Relaxed structures: P4/nmm CaHCl(001) on I4/mmm Bi2O2Se(101)

7 cells of CaHCl(001) on 4 of Bi2O2Se(101), with [120] along [13-1]; the film is strained by +1.8% and −3.5% in the plane and +1.7% along its normal. The learned potential PET-MAD placed the film on the substrate, for up to three pairs of terminations. DFT then relaxed up to 6 Å on each side of the interface, with the rest of the substrate held and the rest of the film rigid, and the same atoms of each slab alone.

The interface (48 Bi, 42 Ca, 42 Cl, 42 H, 48 O and 24 Se atoms), relaxed in r2SCAN+rVV10:
246
Lattice="-5.8267 6.4131 0 -9.7112 -6.4131 0 0 0 56" pbc="T T F"
Bi -9.727 -5.056 6.739
Bi -11.669 1.358 6.739
Bi -7.784 1.358 6.739
Bi -3.9 1.358 6.739
O -11.655 -3.82 6.916
O -7.77 -3.82 6.916
O -9.713 2.593 6.916
O -5.828 2.593 6.916
Se -13.59 -0.577 7.839
Se -9.706 -0.577 7.839
Se -5.821 -0.577 7.839
Se -1.937 -0.577 7.839
O -9.712 -4.182 8.719
O -11.654 2.232 8.719
O -7.77 2.232 8.719
O -3.885 2.232 8.719
Bi -11.656 -2.987 8.928
Bi -7.772 -2.987 8.928
Bi -9.714 3.426 8.928
Bi -5.829 3.426 8.928
Bi -9.712 -5.953 10.314
Bi -11.654 0.46 10.314
Bi -7.77 0.46 10.314
Bi -3.885 0.46 10.314
O -7.769 -4.659 10.599
O -9.711 1.754 10.599
O -5.827 1.754 10.599
O -1.942 1.754 10.599
Se -13.596 -1.707 11.519
Se -9.711 -1.707 11.519
Se -5.827 -1.707 11.519
Se -7.769 4.706 11.519
O -9.711 -5.208 12.445
O -11.653 1.205 12.445
O -7.769 1.205 12.445
O -3.884 1.205 12.445
Bi -11.653 -4.006 12.827
Bi -7.769 -4.006 12.827
Bi -9.711 2.407 12.827
Bi -5.827 2.407 12.827
Bi -11.653 -0.585 13.914
Bi -7.769 -0.585 13.914
Bi -3.884 -0.585 13.914
Bi -5.827 5.828 13.914
O -13.596 0.617 14.296
O -9.711 0.617 14.296
O -5.827 0.617 14.296
O -1.942 0.617 14.296
Se -9.711 -2.884 15.221
Se -5.827 -2.884 15.221
Se -7.769 3.529 15.221
Se -3.884 3.529 15.221
O -9.711 -6.385 16.147
O -11.653 0.029 16.147
O -7.769 0.029 16.147
O -3.884 0.029 16.147
Bi -13.596 1.231 16.529
Bi -9.711 1.231 16.529
Bi -5.827 1.231 16.529
Bi -1.942 1.231 16.529
Bi -11.653 -1.762 17.616
Bi -7.769 -1.762 17.616
Bi -3.884 -1.762 17.616
Bi -5.827 4.652 17.616
O -13.596 -0.56 17.998
O -9.711 -0.56 17.998
O -5.827 -0.56 17.998
O -1.942 -0.56 17.998
Se -9.711 -4.06 18.924
Se -11.653 2.353 18.924
Se -7.769 2.353 18.924
Se -3.884 2.353 18.924
O -11.653 -1.148 19.849
O -7.769 -1.148 19.849
O -3.884 -1.148 19.849
O -5.827 5.265 19.849
Bi -13.596 0.054 20.231
Bi -9.711 0.054 20.231
Bi -5.827 0.054 20.231
Bi -1.942 0.054 20.231
Bi -11.653 -2.938 21.318
Bi -7.769 -2.938 21.318
Bi -9.711 3.475 21.318
Bi -5.827 3.475 21.318
O -13.596 -1.736 21.7
O -9.711 -1.736 21.7
O -5.827 -1.736 21.7
O -7.769 4.677 21.7
Se -9.703 -5.257 22.595
Se -11.645 1.156 22.595
Se -7.759 1.157 22.6
Se -3.876 1.155 22.599
O -11.647 -2.281 23.553
O -7.763 -2.283 23.555
O -3.878 -2.286 23.558
O -5.821 4.129 23.557
Bi -13.602 -0.984 23.815
Bi -9.722 -0.987 23.81
Bi -5.836 -0.993 23.813
Bi -1.948 -0.987 23.817
Bi -11.658 -3.931 25.238
Bi -7.774 -3.94 25.239
Bi -9.71 2.474 25.235
Bi -5.827 2.483 25.232
O -9.703 -2.755 25.426
O -5.819 -2.765 25.43
O -7.758 3.654 25.438
O -3.873 3.664 25.438
Se -9.685 -6.378 26.343
Se -11.631 0.045 26.342
Se -7.728 0.049 26.369
Se -3.84 0.036 26.366
O -11.643 -3.128 27.249
O -5.8 3.287 27.242
O -7.764 -3.135 27.255
O -9.69 3.276 27.252
Bi -13.629 -1.866 27.414
Bi -9.739 -1.861 27.396
Bi -5.852 -1.873 27.4
Bi -7.801 4.532 27.418
Cl -7.055 -1.683 30.527
Cl -3.434 -0.804 30.474
Cl -15.328 0.081 30.46
Cl -11.712 1.024 30.477
Cl -8.098 1.967 30.483
Cl -4.487 2.874 30.512
Cl -10.621 -2.615 30.552
Ca -8.243 -4.024 31.611
Ca -5.761 0.6 31.636
Ca -2.15 1.488 31.61
Ca -10.456 3.307 31.629
Ca -12.966 -1.245 31.666
Ca -9.364 -0.308 31.662
Ca -6.853 4.233 31.651
H -10.048 -4.473 32.939
H -6.444 -3.549 32.944
H -5.197 -1.255 32.946
H -1.594 -0.338 32.945
H -12.405 -3.091 32.965
H -8.799 -2.173 32.958
H -11.162 -0.783 32.975
H -7.553 0.136 32.967
H -13.524 0.583 32.959
H -3.943 1.035 32.95
H -9.911 1.504 32.968
H -6.3 2.415 32.968
H -8.664 3.786 32.959
H -5.058 4.704 32.971
Ca -10.6 -2.631 34.264
Ca -6.998 -1.712 34.263
Ca -3.395 -0.794 34.267
Ca -15.327 0.124 34.274
Ca -11.718 1.042 34.282
Ca -8.106 1.957 34.286
Ca -4.494 2.868 34.278
Cl -8.246 -4.001 35.355
Cl -12.963 -1.252 35.355
Cl -9.356 -0.336 35.355
Cl -5.749 0.58 35.355
Cl -2.142 1.496 35.355
Cl -10.466 3.329 35.355
Cl -6.859 4.245 35.355
Cl -10.603 -2.625 37.446
Cl -6.996 -1.709 37.446
Cl -3.389 -0.793 37.446
Cl -15.32 0.123 37.446
Cl -11.713 1.039 37.446
Cl -8.106 1.956 37.446
Cl -4.499 2.872 37.446
Ca -8.246 -3.999 38.528
Ca -12.963 -1.251 38.528
Ca -9.356 -0.334 38.528
Ca -5.749 0.582 38.528
Ca -2.142 1.498 38.528
Ca -10.466 3.33 38.528
Ca -6.859 4.246 38.528
H -10.05 -4.458 39.861
H -6.443 -3.542 39.861
H -12.409 -3.084 39.862
H -8.802 -2.168 39.862
H -5.195 -1.252 39.862
H -11.16 -0.794 39.861
H -1.588 -0.336 39.862
H -7.553 0.122 39.861
H -13.519 0.581 39.862
H -3.946 1.039 39.861
H -9.912 1.497 39.862
H -6.305 2.413 39.862
H -8.663 3.787 39.861
H -5.056 4.703 39.861
Ca -10.606 -2.625 41.194
Ca -6.999 -1.709 41.194
Ca -3.392 -0.793 41.194
Ca -15.323 0.123 41.194
Ca -11.716 1.039 41.194
Ca -8.109 1.955 41.194
Ca -4.501 2.872 41.194
Cl -8.246 -4.001 42.279
Cl -12.963 -1.252 42.279
Cl -9.356 -0.336 42.279
Cl -5.749 0.58 42.279
Cl -2.142 1.496 42.279
Cl -10.466 3.329 42.279
Cl -6.859 4.245 42.279
Cl -10.603 -2.625 44.369
Cl -6.996 -1.709 44.369
Cl -3.389 -0.793 44.369
Cl -15.32 0.123 44.369
Cl -11.713 1.039 44.369
Cl -8.106 1.956 44.369
Cl -4.499 2.872 44.369
Ca -8.25 -3.995 45.448
Ca -12.967 -1.246 45.448
Ca -9.36 -0.33 45.448
Ca -5.753 0.586 45.448
Ca -2.146 1.502 45.448
Ca -10.47 3.335 45.448
Ca -6.863 4.251 45.448
H -10.053 -4.456 46.771
H -6.446 -3.54 46.771
H -12.41 -3.078 46.771
H -8.803 -2.162 46.771
H -5.196 -1.246 46.771
H -11.163 -0.792 46.771
H -1.589 -0.33 46.771
H -7.556 0.125 46.771
H -13.519 0.586 46.771
H -3.949 1.041 46.771
H -9.912 1.503 46.771
H -6.305 2.419 46.771
H -8.666 3.789 46.771
H -5.059 4.705 46.771
Ca -10.603 -2.62 48.09
Ca -6.996 -1.704 48.09
Ca -3.389 -0.788 48.09
Ca -15.32 0.128 48.09
Ca -11.713 1.044 48.09
Ca -8.106 1.961 48.09
Ca -4.499 2.877 48.09
Cl -8.245 -3.995 49.256
Cl -12.962 -1.246 49.256
Cl -9.355 -0.33 49.256
Cl -5.748 0.586 49.256
Cl -2.141 1.502 49.256
Cl -10.465 3.335 49.256
Cl -6.858 4.251 49.256

The strained slab of P4/nmm CaHCl(001) alone (42 Ca, 42 Cl and 42 H atoms), relaxed in r2SCAN+rVV10:
126
Lattice="-5.8267 6.4131 0 -9.7112 -6.4131 0 0 0 32" pbc="T T F"
Cl -10.598 -2.619 6.604
Cl -6.989 -1.703 6.608
Cl -3.377 -0.795 6.606
Cl -15.312 0.128 6.605
Cl -11.706 1.045 6.605
Cl -8.097 1.954 6.608
Cl -4.492 2.873 6.605
Ca -8.234 -3.994 7.774
Ca -12.953 -1.247 7.772
Ca -9.347 -0.329 7.775
Ca -5.743 0.585 7.774
Ca -2.131 1.5 7.772
Ca -10.455 3.333 7.776
Ca -6.851 4.249 7.774
H -10.042 -4.456 9.09
H -6.434 -3.538 9.095
H -12.399 -3.083 9.091
H -8.793 -2.166 9.092
H -5.185 -1.249 9.092
H -11.152 -0.79 9.091
H -1.577 -0.333 9.091
H -7.545 0.125 9.094
H -13.51 0.58 9.09
H -3.938 1.04 9.09
H -9.902 1.499 9.094
H -6.296 2.415 9.092
H -8.654 3.788 9.093
H -5.046 4.705 9.09
Ca -10.595 -2.623 10.413
Ca -6.988 -1.706 10.413
Ca -3.38 -0.791 10.416
Ca -15.312 0.126 10.415
Ca -11.704 1.041 10.416
Ca -8.097 1.957 10.419
Ca -4.489 2.873 10.411
Cl -8.235 -4.001 11.496
Cl -12.952 -1.252 11.496
Cl -9.345 -0.336 11.496
Cl -5.738 0.58 11.496
Cl -2.131 1.496 11.496
Cl -10.454 3.328 11.496
Cl -6.847 4.245 11.496
Cl -10.592 -2.625 13.586
Cl -6.985 -1.709 13.586
Cl -3.378 -0.793 13.586
Cl -15.309 0.123 13.586
Cl -11.702 1.039 13.586
Cl -8.095 1.955 13.586
Cl -4.487 2.872 13.586
Ca -8.235 -3.999 14.669
Ca -12.952 -1.251 14.669
Ca -9.345 -0.335 14.669
Ca -5.738 0.582 14.669
Ca -2.131 1.498 14.669
Ca -10.454 3.33 14.669
Ca -6.847 4.246 14.669
H -10.038 -4.459 16.002
H -6.431 -3.542 16.002
H -12.398 -3.084 16.002
H -8.791 -2.168 16.002
H -5.184 -1.252 16.002
H -11.148 -0.794 16.002
H -1.577 -0.336 16.002
H -7.541 0.122 16.002
H -13.508 0.58 16.002
H -3.934 1.038 16.002
H -9.901 1.496 16.002
H -6.294 2.413 16.002
H -8.651 3.787 16.002
H -5.044 4.703 16.002
Ca -10.594 -2.626 17.334
Ca -6.987 -1.709 17.334
Ca -3.38 -0.793 17.334
Ca -15.311 0.123 17.334
Ca -11.704 1.039 17.334
Ca -8.097 1.955 17.334
Ca -4.49 2.871 17.334
Cl -8.235 -4.001 18.419
Cl -12.952 -1.252 18.419
Cl -9.345 -0.336 18.419
Cl -5.738 0.58 18.419
Cl -2.131 1.496 18.419
Cl -10.454 3.328 18.419
Cl -6.847 4.245 18.419
Cl -10.592 -2.625 20.509
Cl -6.985 -1.709 20.509
Cl -3.378 -0.793 20.509
Cl -15.309 0.123 20.509
Cl -11.702 1.039 20.509
Cl -8.095 1.955 20.509
Cl -4.487 2.872 20.509
Ca -8.239 -3.995 21.588
Ca -12.956 -1.246 21.588
Ca -9.349 -0.33 21.588
Ca -5.741 0.586 21.588
Ca -2.135 1.502 21.588
Ca -10.458 3.334 21.588
Ca -6.851 4.251 21.588
H -10.042 -4.456 22.912
H -6.435 -3.54 22.912
H -12.398 -3.078 22.911
H -8.791 -2.162 22.911
H -5.184 -1.246 22.911
H -11.152 -0.792 22.912
H -1.577 -0.33 22.911
H -7.544 0.124 22.912
H -13.508 0.586 22.911
H -3.937 1.041 22.912
H -9.901 1.502 22.911
H -6.294 2.419 22.911
H -8.654 3.789 22.912
H -5.047 4.705 22.912
Ca -10.592 -2.62 24.23
Ca -6.985 -1.704 24.23
Ca -3.378 -0.788 24.23
Ca -15.309 0.128 24.23
Ca -11.702 1.044 24.23
Ca -8.095 1.96 24.23
Ca -4.488 2.876 24.23
Cl -8.233 -3.995 25.396
Cl -12.95 -1.246 25.396
Cl -9.343 -0.33 25.396
Cl -5.736 0.586 25.396
Cl -2.129 1.502 25.396
Cl -10.453 3.335 25.396
Cl -6.846 4.251 25.396
